Relaxed structures from a DFT study of self-trapped holes (a peroxide at charge +2) in amorphous In-Zn oxide (In:Zn = 1:2)

They can include metastable forms and reference structures, such as a clean host or a free molecule. Learned potentials proposed many of the starting structures, and made any amorphous part.

A periodic cell (In24O84Zn48), relaxed in r2SCAN:
156
Lattice="12.5277 0 0 0 12.5277 0 0 0 12.5277" pbc="T T T"
Zn 0.069 5.406 0.038
O 4.857 11.349 0.026
Zn 10.36 2.342 0.08
O 10.555 11.737 0.172
In 5.154 0.872 0.31
O 9.156 6.358 0.368
Zn 4.475 7.867 0.372
O 6.533 8.39 0.467
O 5.342 3.074 0.563
O 1.282 6.922 0.715
O 7.294 1.089 0.779
O 11.024 8.948 0.815
O 9.027 3.552 0.873
O 1.219 12.241 0.876
O 7.881 10.827 1.186
In 3.092 2.979 1.262
Zn 11.951 12.418 1.418
O 11.186 1.654 1.714
Zn 5.168 5.562 1.657
In 0.433 8.865 1.731
Zn 10.069 10.413 1.728
In 7.125 3.132 1.778
O 11.688 4.989 1.785
Zn 9.663 5.176 1.859
Zn 12.389 3.202 2.015
O 6.985 5.225 2.014
O 3.966 1.186 2.136
O 4.284 7.291 2.17
Zn 7.453 8.998 2.162
Zn 2.211 0.331 2.319
O 3.554 4.685 2.374
In 7.813 0.078 2.527
O 1.472 2.309 2.525
In 2.326 6.471 2.485
O 12 10.718 2.567
O 1.946 8.491 3.119
O 9.146 9.317 3.073
O 9.673 12.226 3.256
O 8.363 2.222 3.42
O 6.066 12.432 3.421
Zn 7.439 6.189 3.579
In 10.38 1.705 3.737
O 5.799 3.211 3.669
O 9.501 5.873 3.669
O 11.957 7.62 3.665
O 6.711 8.007 3.69
Zn 10.081 7.832 3.805
In 11.9 5.46 3.911
Zn 4.68 8.044 3.851
O 11.787 3.267 4.049
In 4.762 1.402 4.113
Zn 4.196 4.346 4.188
O 1.468 5.515 4.165
O 1.778 12.454 4.181
Zn 9.346 10.721 4.427
In 12.426 11.301 4.471
In 1.031 2.03 4.61
O 4.474 9.714 4.644
Zn 5.804 11.058 4.689
Zn 0.949 8.281 4.781
O 3.248 2.722 5.001
In 7.449 3.275 5.048
O 11.73 0.684 5.082
O 4.27 6.17 5.05
In 2.932 10.914 5.328
O 7.162 5.459 5.409
Zn 7.465 8.69 5.353
O 7.608 10.681 5.36
O 4.424 12.38 5.525
O 9.231 7.875 5.628
O 1.074 10.065 5.606
Zn 2.434 5.787 5.834
O 10.69 10.595 5.794
O 11.338 5.571 5.975
In 9.206 5.755 6.082
O 6.362 2.003 6.238
O 9.216 3.573 6.183
O 1.49 7.38 6.477
O 0.746 2.75 6.574
In 5.582 6.471 6.659
Zn 11.102 12.289 6.79
Zn 11.711 3.871 6.882
Zn 10.187 9.017 6.856
O 6.379 8.415 6.971
Zn 5.215 0.613 7.075
In 2.819 2.69 7.086
Zn 12.374 6.738 7.177
In 8.108 11.43 7.24
O 3.396 10.141 7.348
O 9.402 0.422 7.374
O 2.797 4.763 7.476
O 2.206 0.677 7.597
Zn 9.238 2.316 7.707
Zn 6.143 3.12 7.841
Zn 2.51 8.341 7.826
Zn 5.252 9.843 7.854
O 6.18 11.684 7.9
O 5.965 5.027 8.112
O 8.792 6.405 8.083
O 11.385 8.176 8.122
O 12.455 11.769 8.107
O 4.517 2.06 8.193
O 4.142 7.301 8.249
O 8.78 9.695 8.161
O 11.146 2.539 8.326
Zn 7.703 8.016 8.448
In 0.413 1.392 8.491
O 12.113 5.245 8.543
In 2.06 11.299 8.47
O 7.792 2.899 8.9
Zn 4.1 5.403 8.915
Zn 12.097 9.883 8.857
Zn 1.428 4.865 9.011
Zn 7.812 4.965 9.142
O 1.42 9.293 9.223
O 1.707 2.898 9.461
In 10.567 6.702 9.475
Zn 11.177 3.747 9.82
Zn 6.083 11.914 9.841
Zn 4.757 8.1 9.949
O 5.254 10.145 9.942
O 6.606 7.686 9.986
In 3.745 1.997 10.11
O 9.685 4.893 10.075
Zn 9.16 9.913 10.096
O 2.213 6.222 10.152
O 10.944 10.689 10.209
O 2.862 12.038 10.243
O 4.17 4.058 10.332
Zn 7.683 1.807 10.456
O 0.163 0.94 10.653
O 5.852 1.109 10.685
O 9.312 8.054 10.694
Zn 10.966 0.073 10.759
O 7.848 11.238 10.793
O 7.256 5.019 11.081
O 11.985 6.821 11.144
In 1.425 7.937 11.128
O 9.421 1.298 11.172
Zn 3.649 10.548 11.191
Zn 0.868 2.75 11.307
O 3.541 8.604 11.416
Zn 5.596 4.328 11.607
Zn 3.003 5.228 11.609
Zn 1.72 0.091 11.676
O 11.655 3.587 11.691
In 7.561 7.048 11.674
Zn 9.043 4.608 11.822
Zn 11.7 10.203 11.926
O 3.145 1.59 12.046
In 6.522 10.255 12.086
O 4.662 5.974 12.308
Zn 10.536 7.519 12.263
O 0.94 9.619 12.259
Zn 8.664 12.313 12.298
O 1.727 4.06 12.512

A periodic cell (In24O84Zn48, charge +2), relaxed in r2SCAN:
156
Lattice="12.5277 0 0 0 12.5277 0 0 0 12.5277" pbc="T T T"
O 1.656 4.104 0.061
O 4.9 11.352 0.053
In 5.139 0.893 0.217
Zn 4.477 7.808 0.317
O 10.497 11.785 0.255
O 9.246 6.482 0.44
O 6.514 8.364 0.44
O 11.59 9.149 0.417
O 5.361 3.066 0.568
O 7.296 1.064 0.729
O 1.275 7.194 0.796
O 9.088 3.534 0.884
O 1.262 11.937 0.88
In 3.082 2.982 1.246
O 7.869 10.755 1.202
Zn 12.014 12.393 1.438
Zn 5.196 5.504 1.625
Zn 10.136 10.463 1.597
O 11.243 1.637 1.665
In 7.17 3.086 1.743
O 11.734 4.99 1.787
Zn 9.683 5.168 1.859
O 3.912 1.137 2.048
Zn 12.416 3.201 1.951
In 0.461 8.828 2.039
O 6.991 5.149 2.082
O 4.349 7.264 2.149
Zn 7.517 8.958 2.131
Zn 2.191 0.235 2.288
O 3.572 4.652 2.394
In 7.777 0.001 2.459
O 1.44 2.215 2.472
In 2.399 6.47 2.478
O 12.013 10.665 2.619
O 9.342 9.247 2.856
O 9.649 12.191 3.196
O 2.103 8.472 3.28
O 8.376 2.224 3.391
O 6.056 12.446 3.424
In 10.378 1.649 3.631
Zn 7.464 6.158 3.612
O 9.557 5.857 3.665
O 12.008 7.692 3.653
O 6.779 8 3.665
Zn 4.712 8.185 3.724
O 5.762 3.106 3.823
Zn 10.092 7.786 3.815
In 11.939 5.499 3.867
In 4.629 1.332 4.01
O 11.78 3.247 4.124
Zn 4.226 4.316 4.211
O 1.482 5.561 4.156
O 1.812 12.409 4.192
Zn 9.415 10.626 4.313
In 12.443 11.257 4.534
In 1.036 1.959 4.573
O 4.566 9.727 4.727
Zn 5.86 11.11 4.731
Zn 1.042 8.226 4.9
O 11.698 0.653 5.027
O 3.145 2.673 4.963
In 7.513 3.235 5.037
O 4.274 6.085 5.092
O 7.686 10.658 5.285
O 7.248 5.375 5.439
Zn 7.458 8.672 5.363
In 2.982 10.886 5.363
O 9.25 7.884 5.6
O 1.115 10.042 5.638
O 4.446 12.442 5.576
O 10.66 10.609 5.802
O 11.375 5.561 5.917
Zn 2.442 5.792 5.852
In 9.258 5.762 6.121
O 9.456 3.51 6.173
Zn 11.495 3.567 6.241
O 6.976 1.944 6.553
O 0.63 2.57 6.615
O 1.478 7.341 6.579
In 5.558 6.483 6.671
Zn 11.124 12.315 6.769
Zn 10.203 8.993 6.869
Zn 5.448 0.729 7.006
In 2.778 2.708 7.042
O 6.37 8.409 6.961
Zn 12.359 6.631 7.221
In 8.138 11.349 7.193
O 3.372 10.155 7.394
O 2.7 4.739 7.499
O 9.444 0.315 7.649
Zn 8.983 2.261 7.619
Zn 5.243 9.839 7.844
O 6.21 11.665 7.849
Zn 6.204 3.242 7.907
Zn 2.459 8.351 7.923
O 4.608 2.193 8.01
O 0.094 11.834 7.963
O 2.411 0.88 8.128
O 8.818 6.432 8.089
O 11.428 8.21 8.138
O 8.766 9.634 8.149
O 5.961 5.121 8.167
O 4.105 7.316 8.276
Zn 7.674 8.009 8.455
In 0.416 1.413 8.636
O 12.005 5.265 8.617
In 2.124 11.335 8.565
O 10.979 2.164 8.68
Zn 12.065 9.984 8.823
Zn 4.035 5.396 8.908
O 7.825 3.041 8.999
Zn 1.316 4.877 9.033
Zn 7.815 5.068 9.231
O 1.368 9.353 9.326
In 10.588 6.752 9.493
Zn 10.228 0.505 9.578
O 1.55 2.98 9.598
Zn 11.097 3.777 9.738
O 10.748 11.114 9.819
Zn 6.113 11.881 9.799
In 3.643 1.907 9.916
O 5.291 10.091 9.931
O 6.617 7.613 10
Zn 4.764 8.076 9.967
O 9.677 4.995 10.148
Zn 9.205 9.965 10.074
O 2.173 6.227 10.153
O 4.135 3.986 10.283
O 2.949 11.985 10.343
Zn 7.508 1.93 10.503
O 5.755 1.094 10.598
O 9.374 8.148 10.743
O 0.196 0.72 10.823
O 7.837 11.249 10.781
O 9.276 1.369 11.08
In 1.34 7.935 11.133
O 7.261 5.029 11.201
O 12.006 6.773 11.206
Zn 3.753 10.511 11.217
Zn 0.804 2.693 11.397
O 3.436 8.609 11.44
Zn 11.845 11.508 11.386
Zn 2.952 5.133 11.538
Zn 5.555 4.314 11.554
O 11.61 3.552 11.666
In 7.627 7.071 11.694
Zn 1.866 0.136 11.787
O 12.494 9.619 11.846
Zn 9.084 4.622 11.871
O 3.132 1.669 11.982
In 6.56 10.254 12.104
Zn 8.716 12.361 12.198
O 4.574 5.907 12.31
Zn 10.596 7.636 12.263
Zn 10.365 2.261 12.519
Zn 0.013 5.372 12.521

A periodic cell (In24O84Zn48, charge +2), relaxed in HSE06:
156
Lattice="12.5277 0 0 0 12.5277 0 0 0 12.5277" pbc="T T T"
Zn 0.041 5.393 0.017
O 4.904 11.373 0.036
O 1.665 4.085 0.07
In 5.148 0.913 0.203
Zn 4.483 7.788 0.314
O 10.499 11.766 0.265
O 9.24 6.504 0.432
O 6.526 8.372 0.437
O 11.629 9.136 0.409
O 5.389 3.065 0.566
O 7.301 1.056 0.739
O 1.269 7.155 0.803
O 9.079 3.55 0.866
O 1.264 11.969 0.88
In 3.082 2.974 1.252
O 7.861 10.76 1.256
Zn 12.017 12.401 1.429
Zn 5.19 5.489 1.637
Zn 10.155 10.479 1.644
O 11.235 1.64 1.667
In 7.186 3.087 1.736
O 11.735 4.987 1.8
Zn 9.689 5.182 1.848
O 3.927 1.147 2.045
Zn 12.415 3.194 1.965
In 0.451 8.798 2.045
O 6.981 5.128 2.107
Zn 7.541 8.946 2.149
O 4.34 7.254 2.151
Zn 2.207 0.24 2.29
O 3.566 4.637 2.399
In 7.776 0.017 2.468
O 1.448 2.217 2.481
In 2.402 6.457 2.479
O 12.028 10.654 2.618
O 9.351 9.251 2.884
O 9.637 12.201 3.205
O 2.098 8.456 3.25
O 8.391 2.241 3.39
O 6.077 12.476 3.446
In 10.383 1.647 3.625
Zn 7.467 6.151 3.623
O 9.557 5.862 3.656
O 12.009 7.681 3.65
O 6.774 7.998 3.669
Zn 4.718 8.239 3.676
O 5.763 3.094 3.843
Zn 10.096 7.781 3.83
In 11.943 5.497 3.866
In 4.631 1.338 4.006
O 11.784 3.234 4.121
O 1.477 5.568 4.149
Zn 4.223 4.296 4.218
O 1.81 12.415 4.191
Zn 9.407 10.641 4.334
In 12.445 11.258 4.52
In 1.038 1.95 4.57
O 4.549 9.773 4.68
Zn 5.863 11.134 4.739
Zn 1.056 8.227 4.885
O 11.698 0.642 5.01
O 3.138 2.655 4.972
In 7.515 3.235 5.03
O 4.271 6.039 5.13
O 7.681 10.657 5.307
O 7.264 5.358 5.443
Zn 7.457 8.669 5.367
In 2.979 10.913 5.354
O 9.243 7.87 5.608
O 1.127 10.05 5.593
O 4.443 12.463 5.573
O 10.674 10.607 5.801
O 11.365 5.552 5.903
Zn 2.433 5.789 5.86
In 9.257 5.751 6.122
O 9.456 3.504 6.17
Zn 11.495 3.555 6.227
O 6.977 1.964 6.552
O 0.634 2.547 6.604
O 1.465 7.34 6.569
In 5.544 6.483 6.677
Zn 11.133 12.312 6.767
Zn 10.187 8.994 6.869
Zn 5.449 0.741 7.01
In 2.767 2.694 7.04
O 6.349 8.399 6.95
Zn 12.341 6.635 7.209
In 8.133 11.353 7.203
O 3.349 10.177 7.369
O 2.68 4.715 7.502
O 9.442 0.308 7.643
Zn 8.951 2.249 7.598
Zn 5.224 9.857 7.827
Zn 6.194 3.249 7.913
Zn 2.454 8.357 7.905
O 6.22 11.681 7.851
O 4.595 2.201 8.011
O 0.106 11.838 7.973
O 8.822 6.427 8.08
O 11.413 8.207 8.136
O 8.751 9.642 8.144
O 2.414 0.885 8.153
O 5.954 5.13 8.158
O 4.093 7.313 8.271
Zn 7.668 8.001 8.437
O 12.002 5.273 8.612
In 2.127 11.335 8.572
In 0.43 1.406 8.656
O 11.005 2.15 8.682
Zn 12.073 9.976 8.823
Zn 4.023 5.387 8.892
O 7.819 3.039 8.998
Zn 1.309 4.872 9.034
Zn 7.82 5.067 9.228
O 1.371 9.345 9.321
In 10.593 6.745 9.488
Zn 10.248 0.504 9.572
O 1.552 2.975 9.609
Zn 11.092 3.774 9.734
O 10.75 11.102 9.823
Zn 6.097 11.848 9.814
In 3.643 1.932 9.916
O 5.231 10.092 9.873
O 6.622 7.651 10
Zn 4.764 8.089 9.953
O 9.681 5 10.14
Zn 9.194 9.964 10.066
O 2.165 6.217 10.165
O 4.147 3.989 10.282
O 2.922 11.957 10.351
Zn 7.515 1.91 10.486
O 5.76 1.083 10.593
O 9.383 8.143 10.727
O 0.19 0.716 10.83
O 7.813 11.212 10.819
O 9.276 1.349 11.077
In 1.347 7.927 11.127
O 7.258 5.075 11.191
O 12.014 6.779 11.198
Zn 3.758 10.498 11.214
Zn 0.789 2.703 11.396
Zn 11.842 11.489 11.391
Zn 2.954 5.12 11.536
O 3.431 8.597 11.451
Zn 5.563 4.334 11.56
O 11.605 3.56 11.665
In 7.637 7.105 11.673
Zn 1.87 0.156 11.781
Zn 9.072 4.666 11.868
O 12.517 9.603 11.874
O 3.161 1.673 11.976
Zn 10.603 7.644 12.241
In 6.566 10.282 12.188
Zn 8.728 12.352 12.197
O 4.567 5.891 12.328
Zn 10.359 2.28 12.514

A periodic cell (In24O84Zn48), relaxed in HSE06:
156
Lattice="12.5277 0 0 0 12.5277 0 0 0 12.5277" pbc="T T T"
Zn 0.071 5.402 0.043
Zn 10.353 2.358 0.078
O 10.552 11.72 0.177
In 5.16 0.893 0.275
O 9.134 6.382 0.384
Zn 4.48 7.851 0.378
O 6.544 8.398 0.467
O 5.362 3.074 0.562
O 1.293 6.903 0.713
O 7.288 1.08 0.793
O 11.034 8.935 0.831
O 9.011 3.559 0.865
O 1.216 12.254 0.86
O 7.879 10.831 1.227
In 3.093 2.975 1.257
Zn 11.95 12.417 1.403
O 11.184 1.655 1.708
Zn 5.16 5.549 1.666
In 0.44 8.859 1.716
In 7.128 3.124 1.79
O 11.686 4.985 1.793
Zn 10.089 10.405 1.75
Zn 9.663 5.178 1.861
Zn 12.391 3.196 2.021
O 3.964 1.182 2.102
O 6.966 5.192 2.056
O 4.276 7.28 2.18
Zn 7.473 8.979 2.181
Zn 2.204 0.331 2.307
O 3.55 4.665 2.38
In 7.806 0.088 2.537
O 1.482 2.31 2.53
In 2.327 6.46 2.478
O 12.011 10.722 2.565
O 1.933 8.473 3.09
O 9.159 9.312 3.09
O 9.655 12.236 3.259
O 8.375 2.231 3.423
O 6.068 12.448 3.428
Zn 7.442 6.173 3.603
In 10.386 1.7 3.719
O 5.799 3.17 3.702
O 9.495 5.87 3.671
O 11.954 7.598 3.679
O 6.715 7.997 3.699
Zn 10.083 7.818 3.823
Zn 4.689 8.056 3.845
In 11.909 5.454 3.911
O 11.788 3.256 4.043
In 4.723 1.386 4.072
Zn 4.201 4.329 4.191
O 1.471 5.52 4.155
O 1.783 12.464 4.176
Zn 9.347 10.728 4.432
In 12.432 11.306 4.458
In 1.025 2.023 4.602
O 4.466 9.742 4.608
Zn 5.806 11.075 4.694
Zn 0.951 8.278 4.763
O 3.247 2.706 5.003
O 11.728 0.674 5.058
In 7.458 3.258 5.058
O 4.279 6.152 5.067
In 2.936 10.928 5.314
O 7.17 5.436 5.426
Zn 7.47 8.688 5.359
O 7.608 10.681 5.368
O 4.418 12.404 5.519
O 9.227 7.861 5.64
O 1.088 10.072 5.556
Zn 2.436 5.802 5.833
O 10.703 10.59 5.785
O 11.333 5.558 5.964
In 9.207 5.745 6.089
O 9.224 3.576 6.185
O 6.469 1.999 6.315
O 1.476 7.381 6.473
O 0.747 2.733 6.558
In 5.585 6.462 6.661
Zn 11.104 12.28 6.781
Zn 11.707 3.856 6.875
Zn 10.174 9.022 6.857
O 6.362 8.402 6.959
Zn 5.246 0.642 7.055
In 2.808 2.684 7.074
Zn 12.354 6.74 7.166
In 8.098 11.438 7.237
O 3.371 10.159 7.32
O 9.406 0.403 7.388
O 2.782 4.748 7.47
O 2.207 0.697 7.643
Zn 9.229 2.304 7.697
Zn 2.504 8.348 7.815
Zn 5.232 9.859 7.833
Zn 6.16 3.129 7.879
O 6.185 11.697 7.893
O 5.964 5.04 8.113
O 8.802 6.407 8.082
O 11.376 8.18 8.123
O 12.468 11.778 8.102
O 4.51 2.081 8.18
O 4.135 7.301 8.245
O 8.765 9.709 8.155
O 11.154 2.532 8.33
Zn 7.697 8.015 8.43
In 0.416 1.396 8.507
O 12.103 5.252 8.538
In 2.064 11.306 8.471
O 7.82 2.919 8.929
Zn 4.092 5.398 8.895
Zn 12.11 9.886 8.861
Zn 1.418 4.87 9
Zn 7.824 4.98 9.152
O 1.426 9.297 9.222
O 1.701 2.906 9.47
In 10.574 6.716 9.479
Zn 11.159 3.764 9.809
Zn 6.065 11.881 9.847
Zn 4.763 8.111 9.94
O 5.201 10.14 9.879
O 6.618 7.721 9.988
In 3.74 2.029 10.09
O 9.691 4.927 10.096
Zn 9.156 9.918 10.086
O 2.196 6.219 10.158
O 10.946 10.682 10.212
O 2.846 12.01 10.246
O 4.177 4.068 10.33
Zn 7.689 1.794 10.452
O 0.157 0.943 10.651
O 5.859 1.101 10.668
O 9.325 8.061 10.697
Zn 10.967 0.065 10.758
O 7.823 11.208 10.826
O 7.248 5.066 11.083
O 11.983 6.829 11.148
In 1.432 7.928 11.132
O 9.419 1.28 11.184
Zn 3.658 10.528 11.176
Zn 0.858 2.759 11.304
O 3.545 8.59 11.424
Zn 5.596 4.349 11.612
Zn 2.995 5.223 11.603
Zn 1.725 0.107 11.662
O 11.652 3.59 11.683
In 7.576 7.084 11.657
Zn 9.02 4.647 11.834
Zn 11.689 10.187 11.932
O 3.167 1.603 12.019
In 6.535 10.28 12.165
O 4.645 5.961 12.328
Zn 10.534 7.516 12.268
O 0.931 9.592 12.259
Zn 8.67 12.305 12.309
O 1.732 4.044 12.521
O 4.869 11.37 12.525

A periodic cell (In24O84Zn48), relaxed in r2SCAN:
156
Lattice="12.5277 0 0 0 12.5277 0 0 0 12.5277" pbc="T T T"
O 1.711 4.031 0.007
Zn 0.055 5.397 0.023
O 4.832 11.352 0.032
Zn 10.385 2.345 0.079
In 5.155 0.871 0.327
O 10.502 11.692 0.317
O 9.173 6.357 0.37
Zn 4.476 7.851 0.375
O 6.519 8.368 0.467
O 5.346 3.077 0.601
O 1.292 6.923 0.703
O 7.292 1.094 0.791
O 11.061 8.971 0.8
O 9.036 3.542 0.889
O 1.242 12.219 0.895
O 7.79 10.783 1.213
In 3.094 2.976 1.281
Zn 11.967 12.423 1.399
O 11.226 1.675 1.725
Zn 5.178 5.547 1.677
In 0.46 8.905 1.7
In 7.137 3.112 1.816
O 11.694 4.976 1.799
Zn 10.11 10.383 1.78
Zn 9.646 5.169 1.867
Zn 12.425 3.217 2.033
O 6.989 5.2 2.061
O 3.964 1.185 2.16
O 4.307 7.287 2.187
Zn 7.435 8.99 2.18
Zn 2.224 0.308 2.332
O 3.559 4.675 2.407
In 7.806 0.015 2.485
In 2.345 6.485 2.469
O 1.472 2.306 2.578
O 12.036 10.727 2.583
O 1.955 8.501 3.107
O 9.135 9.331 3.09
O 9.646 12.226 3.285
O 8.404 2.274 3.456
O 6.095 12.467 3.46
Zn 7.462 6.155 3.626
O 11.953 7.69 3.649
In 10.394 1.661 3.706
O 9.52 5.893 3.667
O 6.73 7.971 3.717
O 5.811 3.194 3.755
Zn 10.073 7.855 3.826
In 11.911 5.556 3.861
Zn 4.703 8.038 3.867
In 4.747 1.401 4.125
O 11.756 3.283 4.162
Zn 4.217 4.34 4.216
O 1.468 5.56 4.156
O 1.817 12.431 4.199
Zn 9.347 10.726 4.461
In 12.456 11.264 4.489
In 1.07 1.961 4.652
O 4.503 9.715 4.652
Zn 5.821 11.071 4.694
Zn 0.966 8.277 4.781
O 3.215 2.718 5.048
O 11.758 0.666 5.06
In 7.52 3.238 5.11
O 4.298 6.159 5.083
Zn 7.463 8.684 5.376
O 7.608 10.662 5.378
In 2.964 10.91 5.352
O 7.235 5.388 5.467
O 4.45 12.39 5.546
O 1.114 10.049 5.63
O 9.238 7.891 5.652
Zn 2.436 5.808 5.831
O 10.725 10.573 5.789
O 11.346 5.608 5.926
In 9.24 5.793 6.139
Zn 11.467 3.638 6.206
O 6.482 1.998 6.349
O 9.416 3.536 6.28
O 1.461 7.369 6.494
O 0.601 2.717 6.622
In 5.584 6.467 6.709
Zn 11.109 12.274 6.785
Zn 10.219 9.018 6.882
O 6.383 8.408 6.996
Zn 5.232 0.638 7.092
In 2.772 2.717 7.132
O 9.379 0.418 7.24
Zn 12.374 6.651 7.22
In 8.085 11.427 7.253
O 3.403 10.141 7.368
O 2.196 0.68 7.536
O 2.758 4.779 7.479
Zn 9.256 2.258 7.83
Zn 2.483 8.347 7.829
Zn 6.136 3.131 7.907
Zn 5.252 9.838 7.882
O 6.166 11.685 7.925
O 8.785 6.418 8.115
O 12.463 11.767 8.1
O 4.499 2.071 8.198
O 5.945 5.035 8.161
O 11.403 8.17 8.151
O 8.795 9.708 8.175
O 4.123 7.308 8.262
In 0.439 1.405 8.486
Zn 7.716 8.041 8.479
In 2.057 11.31 8.469
O 12.05 5.233 8.614
O 10.999 2.065 8.81
Zn 4.048 5.413 8.947
Zn 12.076 9.906 8.899
O 7.793 2.909 8.954
Zn 1.368 4.868 9.008
Zn 7.802 4.98 9.182
O 1.41 9.311 9.23
O 1.726 2.904 9.439
In 10.575 6.698 9.506
Zn 11.164 3.746 9.758
Zn 6.077 11.917 9.865
O 6.602 7.662 9.993
Zn 4.756 8.093 9.964
O 5.261 10.134 9.967
In 3.748 1.988 10.131
O 9.67 4.888 10.087
Zn 9.186 9.95 10.113
O 2.201 6.21 10.152
O 10.916 10.853 10.191
O 2.896 12.06 10.223
Zn 10.911 0.361 10.317
O 4.163 4.053 10.353
Zn 7.656 1.839 10.53
O 0.235 0.919 10.693
O 5.838 1.116 10.702
O 9.322 8.086 10.705
O 7.832 11.234 10.811
O 7.249 5.021 11.124
In 1.411 7.947 11.125
O 9.393 1.303 11.211
O 11.988 6.828 11.168
Zn 3.636 10.546 11.191
Zn 0.849 2.731 11.309
O 3.531 8.599 11.425
Zn 5.582 4.332 11.633
Zn 2.971 5.214 11.622
Zn 1.738 0.067 11.687
O 11.653 3.606 11.685
In 7.58 7.056 11.683
Zn 9.051 4.594 11.835
Zn 11.68 10.346 11.919
O 3.159 1.583 12.073
In 6.494 10.245 12.097
O 0.916 9.662 12.21
O 4.623 5.953 12.342
Zn 10.544 7.543 12.282
Zn 8.736 12.27 12.269

A periodic cell (In24O84Zn48, charge +1, net moment 1 μB), relaxed in r2SCAN:
156
Lattice="12.5277 0 0 0 12.5277 0 0 0 12.5277" pbc="T T T"
O 1.729 4.076 0.009
Zn 0.047 5.409 0.014
O 4.857 11.349 0.033
Zn 10.36 2.351 0.08
O 10.55 11.752 0.164
In 5.16 0.871 0.318
O 9.15 6.362 0.361
Zn 4.463 7.884 0.376
O 6.51 8.387 0.481
O 5.343 3.077 0.573
O 1.237 6.954 0.724
O 7.303 1.088 0.779
O 10.99 8.964 0.794
O 9.028 3.563 0.884
O 1.237 12.231 0.884
O 7.886 10.812 1.211
In 3.104 2.973 1.268
Zn 11.962 12.415 1.397
O 11.196 1.65 1.702
Zn 5.149 5.596 1.681
In 0.407 8.879 1.661
Zn 10.054 10.434 1.726
In 7.125 3.145 1.786
O 11.715 4.99 1.791
Zn 9.697 5.186 1.835
Zn 12.403 3.191 2.005
O 6.965 5.249 2.014
O 3.979 1.187 2.147
O 4.17 7.336 2.18
Zn 7.461 9.002 2.176
Zn 2.229 0.329 2.327
O 3.561 4.681 2.391
In 2.263 6.389 2.449
In 7.818 0.084 2.532
O 1.483 2.304 2.531
O 12.017 10.699 2.546
O 1.871 8.444 3.137
O 9.169 9.305 3.082
O 9.687 12.207 3.236
O 8.373 2.215 3.421
O 6.072 12.426 3.422
O 9.548 5.899 3.646
Zn 7.466 6.179 3.583
In 10.389 1.689 3.725
O 5.817 3.217 3.669
O 11.989 7.62 3.662
O 6.718 7.992 3.688
Zn 10.093 7.829 3.812
In 11.888 5.417 3.928
Zn 4.704 7.979 3.897
O 11.793 3.25 4.044
In 4.786 1.401 4.13
Zn 4.216 4.335 4.203
O 1.453 5.527 4.179
O 1.78 12.444 4.184
Zn 9.344 10.722 4.432
In 12.426 11.296 4.453
In 1.037 2.016 4.616
O 4.444 9.704 4.578
Zn 5.793 11.03 4.661
Zn 0.92 8.254 4.814
O 3.26 2.721 5.005
O 11.736 0.673 5.071
In 7.463 3.263 5.057
O 4.281 6.176 5.051
O 7.602 10.67 5.349
In 2.938 10.916 5.328
O 7.182 5.46 5.405
Zn 7.477 8.682 5.359
O 4.435 12.363 5.524
O 9.246 7.865 5.627
O 1.084 10.032 5.558
Zn 2.443 5.78 5.84
O 10.707 10.583 5.781
O 11.338 5.569 5.982
In 9.208 5.753 6.117
O 6.338 1.995 6.217
O 9.223 3.576 6.194
O 1.479 7.37 6.479
O 0.749 2.745 6.576
In 5.594 6.469 6.67
Zn 11.105 12.283 6.783
Zn 11.714 3.864 6.895
Zn 10.179 9.024 6.863
O 6.375 8.416 6.965
Zn 5.197 0.605 7.083
In 2.823 2.689 7.087
Zn 12.369 6.729 7.203
In 8.093 11.441 7.227
O 9.402 0.423 7.342
O 3.394 10.134 7.338
O 2.796 4.762 7.478
O 2.217 0.675 7.599
Zn 9.246 2.309 7.716
Zn 6.146 3.108 7.829
Zn 2.514 8.338 7.82
Zn 5.253 9.849 7.859
O 6.175 11.688 7.91
O 5.963 5.016 8.107
O 8.778 6.412 8.098
O 11.379 8.176 8.125
O 12.47 11.764 8.089
O 4.519 2.063 8.199
O 4.137 7.294 8.246
O 8.765 9.704 8.151
O 11.151 2.53 8.337
In 0.422 1.388 8.495
O 12.107 5.238 8.55
Zn 7.69 8.03 8.46
In 2.072 11.3 8.476
Zn 12.092 9.893 8.845
O 7.79 2.898 8.892
Zn 4.102 5.399 8.913
Zn 1.425 4.859 9.012
Zn 7.798 4.963 9.149
O 1.415 9.29 9.21
O 1.713 2.899 9.469
In 10.548 6.705 9.476
Zn 11.17 3.743 9.826
Zn 4.745 8.105 9.948
O 5.249 10.139 9.937
Zn 6.079 11.911 9.852
O 6.585 7.66 9.982
In 3.752 2 10.117
O 9.676 4.89 10.08
Zn 9.146 9.93 10.086
O 2.203 6.222 10.154
O 10.927 10.713 10.182
O 2.868 12.04 10.248
O 4.169 4.071 10.345
Zn 7.673 1.813 10.451
Zn 10.96 0.095 10.746
O 0.168 0.942 10.66
O 5.847 1.112 10.693
O 9.291 8.067 10.686
O 7.84 11.245 10.81
O 7.242 5.023 11.089
O 11.974 6.831 11.137
In 1.412 7.95 11.09
O 9.421 1.321 11.163
Zn 3.659 10.55 11.191
Zn 0.879 2.758 11.315
O 3.524 8.605 11.415
Zn 5.588 4.334 11.625
Zn 2.996 5.227 11.604
Zn 1.724 0.094 11.679
O 11.665 3.597 11.696
In 7.548 7.056 11.677
Zn 9.024 4.607 11.822
Zn 11.661 10.213 11.896
O 3.14 1.597 12.052
In 6.529 10.263 12.115
Zn 10.517 7.529 12.244
O 0.912 9.632 12.222
O 4.642 5.981 12.342
Zn 8.663 12.34 12.293
